Relaxed surfaces of Te17Bi12 (C2/m)

Miller indices refer to the conventional cell with roughly a = 39.9 Å, b = 4.4 Å, c = 14.5 Å, beta = 97.2°. A slab's termination, or an adsorbate's site, needn't be the most stable one. Unless it was free, the lattice is the bulk crystal's, which may come from another functional.

A (11-3) slab (48 Bi and 68 Te atoms), relaxed in r2SCAN+rVV10:
116
Lattice="20.0113 0 0 3.1878 19.3169 0 0 0 27.5063" pbc="T T F"
Te 6.718 3.637 7.56
Te 18.891 18.001 7.626
Bi 17.614 15.407 7.749
Te 8.247 12.959 7.912
Bi 16.65 2.279 8.071
Te 9.724 8.872 8.221
Bi 9.55 15.477 8.231
Te 11.089 18.717 8.199
Te 18.911 4.148 8.284
Bi 9.027 2.196 8.549
Te 19.826 13.802 8.637
Te 11.083 4.797 8.841
Bi 10.685 11.545 8.787
Te 12.279 14.53 8.802
Bi 21.384 16.21 9.04
Te 23.092 19.14 8.955
Bi 12.212 7.805 9.205
Bi 13.598 17.292 9.266
Bi 1.331 2.549 9.366
Te 3.105 5.268 9.426
Te 13.787 10.418 9.437
Te 12.202 0.674 9.489
Bi 13.904 3.604 9.573
Te 3.874 14.873 9.8
Te 15.329 6.169 10.093
Bi 5.224 17.402 10.071
Te 4.157 0.953 10.184
Bi 5.635 3.811 10.254
Te 16.286 15.72 10.349
Bi 17.879 18.265 10.565
Te 7.261 6.481 10.712
Te 16.338 1.807 10.873
Te 8.643 15.993 10.988
Bi 9.931 18.707 11.13
Bi 18.084 4.724 11.215
Te 8.416 2.283 11.424
Te 19.685 7.193 11.503
Bi 9.867 5.083 11.609
Te 10.126 11.73 11.688
Te 20.352 16.766 11.76
Bi 11.396 14.441 11.911
Te 12.785 17.459 12.048
Bi 21.948 19.287 11.959
Te 11.442 7.728 12.071
Te 0.506 2.861 12.153
Bi 2.248 5.762 12.208
Bi 13.048 10.648 12.213
Bi 11.371 0.826 12.323
Te 3.767 8.29 12.663
Te 14.171 13.373 12.679
Te 12.597 3.589 12.763
Bi 14.316 6.456 12.858
Te 4.557 17.872 12.91
Bi 3.007 1.061 13.074
Te 15.611 9.094 13.371
Te 4.716 3.862 13.475
Bi 6.319 6.752 13.465
Te 16.853 18.62 13.507
Bi 15.122 1.898 14.042
Te 16.724 4.787 14.031
Te 7.776 9.346 13.999
Te 9.017 18.872 14.135
Bi 18.433 7.588 14.432
Bi 7.124 2.193 14.648
Te 20.072 10.094 14.596
Te 8.844 5.061 14.743
Te 17.674 0.359 14.844
Te 10.458 14.593 14.828
Bi 10.07 7.823 15.183
Bi 19.193 2.887 15.298
Bi 11.581 17.318 15.294
Te 9.998 0.921 15.435
Te 20.935 5.788 15.353
Bi 2.681 8.679 15.547
Te 11.844 10.507 15.459
Bi 13.232 13.525 15.595
Te 4.276 11.2 15.746
Te 14.502 16.236 15.819
Bi 11.574 3.566 15.898
Te 1.755 1.456 16.003
Te 13.025 6.366 16.082
Bi 3.357 3.925 16.291
Bi 14.697 9.259 16.376
Te 15.985 11.973 16.518
Te 5.103 6.842 16.633
Te 14.179 2.168 16.795
Bi 6.75 9.701 16.942
Te 8.343 12.246 17.158
Bi 15.806 4.838 17.252
Te 17.283 7.696 17.322
Te 6.112 2.48 17.413
Bi 19.405 10.564 17.435
Te 20.754 13.093 17.706
Bi 7.537 5.045 17.933
Te 9.239 7.975 18.017
Te 18.335 3.381 18.081
Bi 20.11 6.1 18.14
Te 10.841 17.548 18.069
Bi 11.03 10.674 18.24
Bi 9.229 0.844 18.302
Bi 3.245 11.756 18.467
Te 1.536 8.826 18.552
Te 10.358 3.852 18.665
Te 12.349 13.436 18.704
Bi 13.943 16.421 18.719
Te 4.803 14.164 18.87
Bi 12.414 6.453 18.957
Te 2.53 4.502 19.222
Te 13.539 9.249 19.307
Bi 15.078 12.49 19.276
Te 14.905 19.094 19.285
Bi 4.791 6.37 19.436
Te 16.381 15.007 19.594
Bi 7.015 12.559 19.758
Te 14.723 5.013 19.946
Te 5.737 9.966 19.88

A (11-3) slab (48 Bi and 68 Te atoms), relaxed in r2SCAN+rVV10:
116
Lattice="20.0113 0 0 3.1878 19.3169 0 0 0 27.5063" pbc="T T F"
Te 6.833 3.684 7.51
Te 18.852 18.021 7.726
Bi 17.568 15.429 7.819
Te 8.376 12.902 7.928
Bi 16.57 2.199 8.163
Te 9.906 8.833 8.214
Bi 9.671 15.442 8.189
Te 11.113 18.729 8.188
Te 18.803 4.124 8.294
Bi 9.136 2.189 8.449
Bi 10.844 11.513 8.728
Te 19.785 13.822 8.691
Te 11.232 4.785 8.791
Te 12.39 14.533 8.804
Bi 12.517 7.837 8.967
Te 23.072 19.144 8.994
Bi 21.341 16.23 9.107
Bi 13.711 17.335 9.201
Bi 1.302 2.565 9.344
Te 3.103 5.293 9.368
Te 13.929 10.419 9.463
Te 12.164 0.673 9.591
Bi 13.86 3.501 9.736
Te 3.854 14.887 9.815
Bi 5.23 17.4 10.041
Te 4.129 1.027 10.125
Bi 5.672 3.856 10.176
Te 15.386 6.095 10.209
Te 16.235 15.73 10.417
Te 7.345 6.508 10.642
Bi 17.817 18.283 10.671
Te 8.7 16.004 10.914
Te 16.396 1.729 10.985
Bi 9.96 18.728 11.047
Bi 17.986 4.719 11.22
Te 8.454 2.325 11.353
Bi 9.943 5.094 11.532
Te 19.577 7.208 11.479
Te 10.257 11.698 11.637
Te 20.346 16.767 11.843
Te 11.675 7.696 11.947
Bi 11.464 14.476 11.889
Te 12.716 17.512 12.033
Bi 22.01 19.243 12.044
Te 0.529 2.859 12.145
Bi 2.21 5.802 12.133
Bi 13.037 10.653 12.242
Bi 11.214 0.841 12.525
Te 3.74 8.326 12.597
Te 14.187 13.394 12.725
Te 12.595 3.571 12.862
Te 4.678 17.842 12.903
Bi 14.3 6.429 13.01
Bi 3.113 1.099 13.057
Te 4.652 3.96 13.386
Bi 6.361 6.815 13.384
Te 15.765 9.019 13.422
Te 16.75 18.605 13.615
Te 7.878 9.361 13.892
Bi 15.08 1.835 14.122
Te 16.789 4.689 14.12
Te 8.863 18.947 14.084
Bi 18.328 7.55 14.449
Bi 7.14 2.22 14.496
Te 8.846 5.079 14.645
Te 19.951 10.124 14.603
Te 10.442 14.572 14.781
Te 17.701 0.323 14.909
Bi 10.227 7.808 14.981
Bi 11.592 17.313 15.264
Bi 19.231 2.847 15.373
Te 20.912 5.79 15.361
Bi 2.619 8.723 15.462
Te 11.913 10.454 15.474
Te 9.766 0.953 15.559
Bi 13.164 13.49 15.618
Te 4.282 11.199 15.663
Te 14.372 16.269 15.869
Te 1.863 1.441 16.027
Bi 11.497 3.555 15.974
Te 12.987 6.325 16.153
Bi 3.454 3.93 16.287
Te 5.045 6.92 16.521
Bi 14.669 9.238 16.459
Te 15.928 11.963 16.592
Bi 6.812 9.684 16.835
Te 14.095 2.141 16.864
Te 8.393 12.236 17.09
Te 6.055 2.555 17.297
Bi 15.769 4.793 17.33
Te 17.311 7.623 17.381
Bi 19.398 10.566 17.465
Te 20.774 13.079 17.691
Bi 7.581 5.149 17.77
Te 9.277 7.976 17.916
Te 10.699 17.548 18.043
Te 18.337 3.356 18.138
Bi 20.138 6.084 18.163
Bi 10.918 10.631 18.306
Bi 3.287 11.736 18.399
Bi 8.924 0.812 18.539
Te 1.556 8.822 18.512
Te 10.209 3.864 18.715
Te 12.239 13.433 18.702
Te 4.844 14.144 18.816
Bi 13.785 16.453 18.778
Bi 12.305 6.46 19.057
Te 2.637 4.525 19.212
Bi 4.871 6.45 19.343
Te 13.516 9.237 19.318
Bi 14.957 12.524 19.318
Te 14.723 19.133 19.292
Te 16.252 15.064 19.578
Bi 7.061 12.537 19.687
Te 5.776 9.945 19.78
Te 14.608 4.966 19.996

A (91-2) slab (48 Bi and 68 Te atoms), relaxed in r2SCAN+rVV10 with the first 50 atoms held:
116
Lattice="16.9692 0 0 4.7813 25.1657 0 0 0 27.5142" pbc="T T F"
Te 9.94 6.853 11.232
Te 4.477 9.475 11.472
Te 15.722 12.08 11.526
Bi 12.951 13.423 11.589
Bi 6.962 15.875 11.561
Bi 18.719 10.674 11.683
Te 9.995 14.547 11.686
Te 4.231 17.159 11.704
Bi 14.105 1.523 12.139
Te 11.425 2.961 12.198
Te 0 0 12.288
Te 10.325 22.205 12.379
Bi 7.646 23.643 12.437
Te 17.519 8.007 12.873
Te 11.755 10.619 12.891
Bi 3.031 14.491 12.893
Bi 14.789 9.291 13.015
Bi 8.799 11.742 12.987
Te 6.029 13.086 13.051
Te 17.273 15.69 13.105
Bi 20.186 22.558 13.152
Te 17.617 24.162 13.165
Te 11.81 18.312 13.345
Bi 9.065 19.648 13.434
Te 6.021 20.822 13.424
Te 13.482 6.665 14.09
Bi 10.438 7.839 14.08
Te 7.693 9.175 14.17
Te 1.886 3.325 14.349
Bi 16.286 4.929 14.362
Te 19.199 11.797 14.409
Te 13.474 14.401 14.463
Bi 10.703 15.745 14.527
Bi 4.714 18.196 14.499
Bi 16.472 12.996 14.621
Te 7.748 16.868 14.624
Te 18.953 19.48 14.641
Bi 11.857 3.844 15.077
Te 9.177 5.283 15.136
Te 14.722 2.322 15.226
Te 8.078 24.526 15.316
Bi 0.617 0.799 15.375
Te 15.272 10.329 15.811
Te 9.508 12.94 15.828
Bi 17.753 16.813 15.831
Bi 6.552 14.064 15.925
Bi 12.541 11.613 15.953
Te 3.781 15.408 15.989
Te 15.026 18.012 16.043
Te 9.562 20.634 16.282
Te 4.884 10.962 7.358
Te 12.285 4.541 8.229
Te 1.002 1.674 8.382
Bi 14.898 3.117 8.378
Bi 4.212 0.229 8.648
Te 11.423 23.809 8.63
Bi 4.043 8.586 8.739
Te 18.182 9.275 8.661
Te 12.432 12.103 8.743
Bi 9.204 13.244 8.838
Te 6.627 14.683 8.795
Bi 15.042 10.833 8.968
Te 13.792 0.589 9.279
Bi 21.413 24.37 9.338
Te 7.224 22.915 9.36
Bi 10.28 21.333 9.547
Te 12.812 19.917 9.551
Te 14.139 8.258 9.96
Te 8.37 10.751 10.007
Bi 5.309 12.169 9.985
Bi 11.238 9.489 10.132
Bi 17.362 6.804 10.175
Te 2.553 13.331 10.189
Te 2.916 5.374 10.355
Te 14.082 15.905 10.461
Bi 11.623 17.449 10.516
Te 8.302 18.478 10.539
Bi 5.78 20.349 10.549
Te 19.873 21.647 10.475
Bi 12.52 5.414 10.936
Te 15.636 4.145 11.048
Bi 1.667 2.764 11.154
Te 4.227 1.042 11.44
Te 10.494 1.28 16.074
Bi 17.836 24.724 16.361
Te 20.836 23.342 16.466
Bi 6.983 22.073 16.578
Te 16.599 5.84 17.039
Bi 13.723 7.138 16.965
Te 11.201 9.009 16.975
Bi 7.88 10.038 16.998
Te 5.421 11.583 17.054
Te 16.587 22.114 17.16
Te 16.949 14.156 17.325
Bi 19.11 20.683 17.339
Bi 8.265 17.999 17.382
Bi 14.194 15.318 17.53
Te 11.133 16.736 17.507
Te 5.364 19.229 17.554
Bi 9.223 6.154 17.968
Te 6.691 7.57 17.964
Te 0.93 1.732 18.235
Bi 15.059 3.117 18.176
Te 12.278 4.572 18.154
Bi 4.461 16.654 18.546
Te 12.876 12.804 18.719
Bi 10.299 14.244 18.676
Te 7.071 15.385 18.771
Bi 15.46 18.901 18.775
Bi 10.509 2.092 18.866
Te 8.08 3.679 18.884
Te 18.29 18.212 18.853
Te 13.72 0.647 19.132
Bi 21.574 24.37 19.137
Te 7.218 22.946 19.285
Te 14.619 16.525 20.157

A (10-1) slab (24 Bi and 34 Te atoms), relaxed in r2SCAN+rVV10:
58
Lattice="4.3669 0 0 0 40.6653 0 0 0 32.6895" pbc="T T F"
Te 0 14.1 7.422
Bi 0 11.312 8.163
Te 0 27.389 8.224
Te 2.183 17.517 8.707
Bi 2.183 14.632 9.584
Te 0 21.038 9.983
Te 2.183 11.297 10.105
Bi 2.183 27.752 10.088
Bi 0 18.085 10.761
Te 2.183 24.839 11.198
Te 0 14.993 11.791
Bi 2.183 21.628 11.995
Te 0 28.662 12.693
Te 0 8.722 12.858
Bi 0 11.593 12.908
Te 2.183 18.562 13.12
Bi 0 25.482 13.259
Te 2.183 32.209 14.012
Bi 2.183 15.664 14.236
Te 0 22.501 14.275
Bi 2.183 29.235 14.736
Te 2.183 12.117 14.857
Bi 2.183 8.804 15.163
Te 0 35.776 15.281
Te 2.183 5.838 15.382
Bi 0 19.376 15.402
Te 2.183 26.082 15.614
Bi 0 32.801 16.051
Te 0 16.408 16.165
Te 2.183 39.378 16.524
Bi 2.183 22.985 16.639
Te 0 29.704 17.075
Te 0 9.283 17.308
Bi 2.183 36.41 17.287
Te 2.183 20.01 17.409
Bi 0 6.317 17.527
Te 0 3.004 17.832
Bi 0 26.551 17.953
Te 2.183 33.284 18.414
Bi 0 40.121 18.453
Te 0 23.577 18.678
Bi 2.183 30.304 19.43
Te 0 37.224 19.569
Bi 2.183 3.528 19.782
Te 2.183 6.398 19.831
Te 2.183 27.124 19.997
Bi 0 34.158 20.695
Te 2.183 0.127 20.898
Te 0 30.947 21.492
Bi 2.183 37.701 21.928
Te 0 3.824 22.584
Bi 0 28.034 22.602
Te 2.183 34.748 22.706
Bi 0 0.489 23.106
Te 0 38.269 23.982
Bi 2.183 3.808 24.527
Te 2.183 28.397 24.465
Te 2.183 1.021 25.267

A (10-1) slab (24 Bi and 34 Te atoms), relaxed in r2SCAN+rVV10:
58
Lattice="4.3669 0 0 0 40.6653 0 0 0 32.6895" pbc="T T F"
Te 0 14.404 7.631
Te 0 27.189 8.191
Bi 0 11.628 8.416
Te 2.183 17.854 9.004
Bi 2.183 14.936 9.779
Bi 2.183 28.019 9.916
Te 0 21.331 10.273
Te 2.183 11.656 10.363
Bi 0 18.374 11.068
Te 2.183 25.108 11.152
Te 0 15.271 12.011
Bi 2.183 21.987 12.242
Te 0 28.466 12.664
Te 0 9.06 13.031
Bi 0 11.935 13.126
Bi 0 25.511 13.228
Te 2.183 18.783 13.462
Te 2.183 32.023 13.738
Bi 2.183 15.85 14.433
Te 0 22.357 14.664
Bi 2.183 29.178 14.749
Te 0 35.725 14.867
Te 2.183 6.031 15.15
Te 2.183 12.465 15.098
Bi 2.183 8.961 15.315
Te 2.183 26.013 15.697
Bi 0 19.41 15.79
Bi 0 32.804 15.757
Te 2.183 39.476 16.232
Te 0 16.31 16.457
Bi 2.183 22.981 16.933
Bi 2.183 36.375 16.899
Te 0 29.773 16.993
Bi 0 6.159 17.375
Te 0 9.089 17.54
Te 0 2.655 17.592
Te 2.183 20.06 17.823
Bi 0 26.608 17.94
Te 2.183 33.429 18.026
Bi 0 39.936 18.257
Te 0 23.762 18.952
Te 0 37.003 19.227
Bi 2.183 30.275 19.461
Bi 2.183 3.186 19.563
Te 2.183 6.06 19.658
Te 2.183 27.319 20.025
Bi 0 33.799 20.448
Te 2.183 40.515 20.678
Te 0 30.678 21.537
Bi 2.183 37.412 21.622
Te 0 3.464 22.326
Te 2.183 34.455 22.417
Bi 0 27.766 22.774
Bi 0 0.185 22.911
Te 0 37.932 23.686
Bi 2.183 3.493 24.274
Te 2.183 28.597 24.499
Te 2.183 0.717 25.059
